Relaxed crystal structures

B2F4 (P21/c), relaxed in HSE06+D3:
{"group": "P2_1/c", "cell": {"a": 4.893, "b": 5.793, "c": 6.557, "beta": 115.66}, "sites": [["B", "4e", 0.1404, -0.014, 0.1357], ["F", "4e", 0.1079, 0.0717, 0.3104], ["F", "4e", 0.397, -0.1194, 0.1786]]}

BF3 (P63/m), relaxed in HSE06+D3:
{"group": "P6_3/m", "cell": {"a": 5, "c": 5.427}, "sites": [["B", "2c", "1/3", "2/3", 0.25], ["F", "6h", 0.0648, 0.412, 0.25]]}

BF3 (P63/m), relaxed in rev-vdW-DF2:
{"group": "P6_3/m", "cell": {"a": 4.895, "c": 5.291}, "sites": [["B", "2c", "1/3", "2/3", 0.25], ["F", "6h", 0.0595, 0.3998, 0.25]]}

AlBO3 (R-3c), relaxed in HSE06+D3:
{"group": "R-3c", "cell": {"a": 4.438, "c": 13.651}, "sites": [["Al", "6b", 0, 0, 0], ["B", "6a", 0, 0, 0.25], ["O", "18e", 0.3089, 0, 0.25]]}

BHF2 (Cmcm), relaxed in HSE06+D3:
{"group": "Cmcm", "cell": {"a": 5.724, "b": 7.988, "c": 5.315}, "sites": [["B", "4c", 0, 0.7465, 0.25], ["H", "4c", 0, -0.1053, 0.25], ["F", "8g", 0.1958, 0.6604, 0.25]]}

MgSi(BO3)2 (R-3), relaxed in HSE06+D3:
{"group": "R-3", "cell": {"a": 4.458, "c": 13.979}, "sites": [["Mg", "3a", 0, 0, 0], ["Si", "3b", 0, 0, 0.5], ["B", "6c", 0, 0, 0.2388], ["O", "18f", 0.2883, -0.0347, 0.2415]]}

LiMgBN2 (I-4m2), relaxed in HSE06+D3:
{"group": "I-4m2", "cell": {"a": 3.721, "c": 8.902}, "sites": [["B", "2a", 0, 0, 0], ["N", "4e", 0, 0, 0.1496], ["Li", "2c", 0, 0.5, 0.25], ["Mg", "2d", 0, 0.5, 0.75]]}

LiMgBN2 (I-4m2), relaxed in rev-vdW-DF2:
{"group": "I-4m2", "cell": {"a": 3.78, "c": 8.905}, "sites": [["B", "2a", 0, 0, 0], ["N", "4e", 0, 0, 0.1507], ["Li", "2c", 0, 0.5, 0.25], ["Mg", "2d", 0, 0.5, 0.75]]}

BF3 (Cmcm), relaxed in HSE06+D3:
{"group": "Cmcm", "cell": {"a": 8.306, "b": 5.275, "c": 5.56}, "sites": [["B", "4c", 0, 0.7969, 0.25], ["F", "4c", 0, 0.0468, 0.25], ["F", "8g", 0.1364, 0.674, 0.25]]}

BF3 (P-1), relaxed in HSE06+D3:
{"group": "P-1", "cell": {"a": 4.732, "b": 7.457, "c": 14.138, "alpha": 84.15, "beta": 88.59, "gamma": 72.56}, "sites": [["B", "2i", 0.0146, 0.2279, 0.1176], ["B", "2i", 0.0232, 0.7219, 0.3832], ["B", "2i", 0.3657, 0.2603, 0.8658], ["B", "2i", 0.3656, 0.7634, 0.6337], ["F", "2i", 0.0244, 0.8973, 0.3621], ["F", "2i", 0.0401, 0.3984, 0.1176], ["F", "2i", 0.2012, 0.3146, 0.5723], ["F", "2i", 0.2215, 0.7964, 0.918], ["F", "2i", 0.2276, 0.0819, 0.1543], ["F", "2i", 0.2496, 0.5838, 0.3589], ["F", "2i", 0.2474, 0.2458, 0.785], ["F", "2i", 0.2542, 0.7386, 0.5537], ["F", "2i", 0.2592, 0.7099, 0.7148], ["F", "2i", 0.2693, 0.1945, 0.9457], ["F", "2i", 0.4195, 0.1604, 0.3671], ["F", "2i", 0.4224, 0.6612, 0.1336]]}

BF3 (R-3c), relaxed in HSE06+D3:
{"group": "R-3c", "cell": {"a": 5.028, "c": 15.959}, "sites": [["B", "6a", 0, 0, 0.25], ["F", "18e", 0.2604, 0, 0.25]]}
